Relaxed structures from a DFT study of CF4 adsorbed on bare Si(100), with buckled dimers (p(2×2))

They can include metastable forms and reference structures, such as a clean host or a free molecule. Learned potentials proposed many of the starting structures, and made any amorphous part.

A slab (CF4H16Si56), relaxed in r2SCAN+rVV10 with the first 32 atoms held:
77
Lattice="10.8715 0 0 0 10.8715 0 0 0 26" pbc="T T F"
H 0.814 0.797 5.007
H 6.227 0.815 5
H 1.92 1.904 5.007
H 7.338 1.927 5
H 3.515 3.532 5.007
H 8.969 3.509 5
H 4.622 4.638 5.007
H 10.08 4.62 5
H 6.25 6.233 5.007
H 0.791 6.251 5
H 7.356 7.339 5.007
H 1.903 7.362 5
H 3.533 8.945 5
H 8.951 8.968 5.007
H 4.644 10.056 5
H 10.057 10.074 5.007
Si 0 0 5.929
Si 5.436 0 5.929
Si 2.718 2.718 5.929
Si 8.154 2.718 5.929
Si 0 5.436 5.929
Si 5.436 5.436 5.929
Si 2.718 8.154 5.929
Si 8.154 8.154 5.929
Si 4.077 1.359 7.287
Si 9.513 1.359 7.287
Si 1.359 4.077 7.287
Si 6.795 4.077 7.287
Si 4.077 6.795 7.287
Si 9.513 6.795 7.287
Si 1.359 9.513 7.287
Si 6.795 9.513 7.287
Si 8.145 0.009 8.645
Si 5.484 2.67 8.641
Si 10.824 2.767 8.642
Si 2.709 5.445 8.645
Si 8.163 5.428 8.645
Si 0.048 8.106 8.642
Si 5.389 8.201 8.642
Si 2.727 10.862 8.644
Si 1.335 1.383 9.898
Si 4.102 4.052 9.899
Si 6.771 6.82 9.901
Si 9.536 9.488 9.9
Si 6.818 1.337 10.1
Si 9.491 4.102 10.101
Si 1.381 6.772 10.101
Si 4.054 9.535 10.1
Si 0 0 11.224
Si 2.719 2.716 11.223
Si 5.436 5.436 11.226
Si 8.154 8.154 11.229
Si 5.435 0.001 11.507
Si 8.153 2.721 11.507
Si 0 5.437 11.511
Si 2.718 8.152 11.507
Si 9.663 1.363 12.755
Si 4.082 1.513 12.76
Si 1.36 3.923 12.757
Si 6.644 4.079 12.762
Si 4.227 6.793 12.759
Si 9.515 6.949 12.765
Si 6.788 9.36 12.761
Si 1.209 9.512 12.757
Si 2.023 0.699 13.487
Si 3.421 4.731 13.489
Si 7.455 6.138 13.497
Si 8.846 10.178 13.486
Si 0.451 2.265 14.21
Si 4.994 3.162 14.223
Si 5.878 7.707 14.219
Si 10.419 8.614 14.211
F 10.525 5.404 15.891
F 1.697 6.121 15.865
C 0.713 5.674 16.642
F 1.11 4.574 17.257
F 0.402 6.598 17.531

A slab (CF4H16Si56), relaxed in r2SCAN+rVV10 with the first 32 atoms held:
77
Lattice="10.8715 0 0 0 10.8715 0 0 0 26" pbc="T T F"
H 0.814 0.797 5.007
H 6.227 0.815 5
H 1.92 1.904 5.007
H 7.338 1.927 5
H 3.515 3.532 5.007
H 8.969 3.509 5
H 4.622 4.638 5.007
H 10.08 4.62 5
H 6.25 6.233 5.007
H 0.791 6.251 5
H 7.356 7.339 5.007
H 1.903 7.362 5
H 3.533 8.945 5
H 8.951 8.968 5.007
H 4.644 10.056 5
H 10.057 10.074 5.007
Si 0 0 5.929
Si 5.436 0 5.929
Si 2.718 2.718 5.929
Si 8.154 2.718 5.929
Si 0 5.436 5.929
Si 5.436 5.436 5.929
Si 2.718 8.154 5.929
Si 8.154 8.154 5.929
Si 4.077 1.359 7.287
Si 9.513 1.359 7.287
Si 1.359 4.077 7.287
Si 6.795 4.077 7.287
Si 4.077 6.795 7.287
Si 9.513 6.795 7.287
Si 1.359 9.513 7.287
Si 6.795 9.513 7.287
Si 8.145 0.009 8.645
Si 5.484 2.67 8.641
Si 10.824 2.767 8.643
Si 2.709 5.445 8.645
Si 8.164 5.428 8.644
Si 0.047 8.106 8.642
Si 5.389 8.202 8.642
Si 2.727 10.863 8.645
Si 1.336 1.385 9.9
Si 4.102 4.052 9.899
Si 6.774 6.821 9.899
Si 9.537 9.488 9.901
Si 6.817 1.337 10.1
Si 9.491 4.102 10.101
Si 1.38 6.771 10.101
Si 4.053 9.535 10.1
Si 0.001 0 11.224
Si 2.719 2.719 11.228
Si 5.439 5.437 11.22
Si 8.155 8.155 11.23
Si 5.434 0 11.508
Si 8.152 2.721 11.506
Si 0 5.437 11.513
Si 2.717 8.152 11.507
Si 9.661 1.361 12.753
Si 4.082 1.514 12.763
Si 1.355 3.922 12.764
Si 6.643 4.079 12.758
Si 4.227 6.788 12.751
Si 9.515 6.949 12.768
Si 6.784 9.358 12.762
Si 1.21 9.513 12.758
Si 2.023 0.7 13.488
Si 3.42 4.727 13.486
Si 7.454 6.138 13.496
Si 8.841 10.178 13.485
Si 0.445 2.262 14.214
Si 4.996 3.164 14.225
Si 5.872 7.702 14.217
Si 10.417 8.618 14.212
F 2.038 6.451 15.805
F 0.099 5.488 15.858
C 1.178 5.783 16.57
F 1.749 4.667 16.989
F 0.838 6.529 17.603

A slab (CF4H16Si56), relaxed in r2SCAN+rVV10 with the first 32 atoms held:
77
Lattice="10.8715 0 0 0 10.8715 0 0 0 26" pbc="T T F"
H 0.814 0.797 5.007
H 6.227 0.815 5
H 1.92 1.904 5.007
H 7.338 1.927 5
H 3.515 3.532 5.007
H 8.969 3.509 5
H 4.622 4.638 5.007
H 10.08 4.62 5
H 6.25 6.233 5.007
H 0.791 6.251 5
H 7.356 7.339 5.007
H 1.903 7.362 5
H 3.533 8.945 5
H 8.951 8.968 5.007
H 4.644 10.056 5
H 10.057 10.074 5.007
Si 0 0 5.929
Si 5.436 0 5.929
Si 2.718 2.718 5.929
Si 8.154 2.718 5.929
Si 0 5.436 5.929
Si 5.436 5.436 5.929
Si 2.718 8.154 5.929
Si 8.154 8.154 5.929
Si 4.077 1.359 7.287
Si 9.513 1.359 7.287
Si 1.359 4.077 7.287
Si 6.795 4.077 7.287
Si 4.077 6.795 7.287
Si 9.513 6.795 7.287
Si 1.359 9.513 7.287
Si 6.795 9.513 7.287
Si 8.145 0.009 8.645
Si 5.484 2.67 8.642
Si 10.825 2.766 8.642
Si 2.709 5.444 8.644
Si 8.163 5.428 8.645
Si 0.048 8.105 8.642
Si 5.388 8.202 8.641
Si 2.727 10.863 8.645
Si 1.335 1.384 9.9
Si 4.099 4.051 9.9
Si 6.77 6.82 9.899
Si 9.537 9.488 9.9
Si 6.819 1.337 10.1
Si 9.492 4.101 10.101
Si 1.382 6.771 10.101
Si 4.055 9.536 10.1
Si 0 0 11.223
Si 2.718 2.717 11.23
Si 5.434 5.435 11.222
Si 8.154 8.154 11.227
Si 5.438 0 11.507
Si 8.156 2.721 11.507
Si 0.001 5.435 11.513
Si 2.72 8.151 11.506
Si 9.663 1.36 12.757
Si 4.088 1.514 12.761
Si 1.358 3.923 12.767
Si 6.647 4.083 12.753
Si 4.229 6.793 12.76
Si 9.517 6.95 12.762
Si 6.79 9.358 12.762
Si 1.211 9.512 12.753
Si 2.031 0.695 13.484
Si 3.419 4.734 13.495
Si 7.454 6.144 13.487
Si 8.849 10.173 13.487
Si 0.455 2.255 14.211
Si 4.999 3.169 14.217
Si 5.878 7.709 14.225
Si 10.426 8.611 14.212
F 8.961 4.534 15.81
F 0.063 5.425 15.858
C 9.861 5.141 16.581
F 9.339 6.258 17.056
F 10.195 4.343 17.577

A slab (CF4H16Si56), relaxed in r2SCAN+rVV10 with the first 32 atoms held:
77
Lattice="10.8715 0 0 0 10.8715 0 0 0 26" pbc="T T F"
H 0.814 0.797 5.007
H 6.227 0.815 5
H 1.92 1.904 5.007
H 7.338 1.927 5
H 3.515 3.532 5.007
H 8.969 3.509 5
H 4.622 4.638 5.007
H 10.08 4.62 5
H 6.25 6.233 5.007
H 0.791 6.251 5
H 7.356 7.339 5.007
H 1.903 7.362 5
H 3.533 8.945 5
H 8.951 8.968 5.007
H 4.644 10.056 5
H 10.057 10.074 5.007
Si 0 0 5.929
Si 5.436 0 5.929
Si 2.718 2.718 5.929
Si 8.154 2.718 5.929
Si 0 5.436 5.929
Si 5.436 5.436 5.929
Si 2.718 8.154 5.929
Si 8.154 8.154 5.929
Si 4.077 1.359 7.287
Si 9.513 1.359 7.287
Si 1.359 4.077 7.287
Si 6.795 4.077 7.287
Si 4.077 6.795 7.287
Si 9.513 6.795 7.287
Si 1.359 9.513 7.287
Si 6.795 9.513 7.287
Si 8.145 0.01 8.644
Si 5.484 2.671 8.642
Si 10.824 2.766 8.642
Si 2.709 5.445 8.645
Si 8.162 5.427 8.645
Si 0.048 8.106 8.642
Si 5.388 8.201 8.642
Si 2.727 10.862 8.644
Si 1.335 1.382 9.899
Si 4.102 4.053 9.9
Si 6.77 6.819 9.901
Si 9.537 9.489 9.899
Si 6.818 1.337 10.1
Si 9.491 4.1 10.101
Si 1.381 6.772 10.101
Si 4.054 9.534 10.101
Si 0 0 11.225
Si 2.718 2.716 11.223
Si 5.436 5.436 11.229
Si 8.154 8.155 11.224
Si 5.436 0 11.507
Si 8.153 2.72 11.509
Si 0 5.436 11.51
Si 2.719 8.152 11.509
Si 9.664 1.362 12.758
Si 4.08 1.511 12.759
Si 1.362 3.924 12.757
Si 6.644 4.076 12.764
Si 4.228 6.796 12.764
Si 9.511 6.947 12.757
Si 6.792 9.361 12.758
Si 1.208 9.51 12.759
Si 2.022 0.697 13.489
Si 3.42 4.734 13.494
Si 7.453 6.137 13.494
Si 8.85 10.175 13.489
Si 0.452 2.268 14.211
Si 4.991 3.162 14.221
Si 5.882 7.71 14.22
Si 10.42 8.604 14.21
F 9.809 5.219 15.95
F 1.059 5.65 15.925
C 0.008 5.433 16.708
F 0.232 4.374 17.462
F 10.673 6.49 17.471
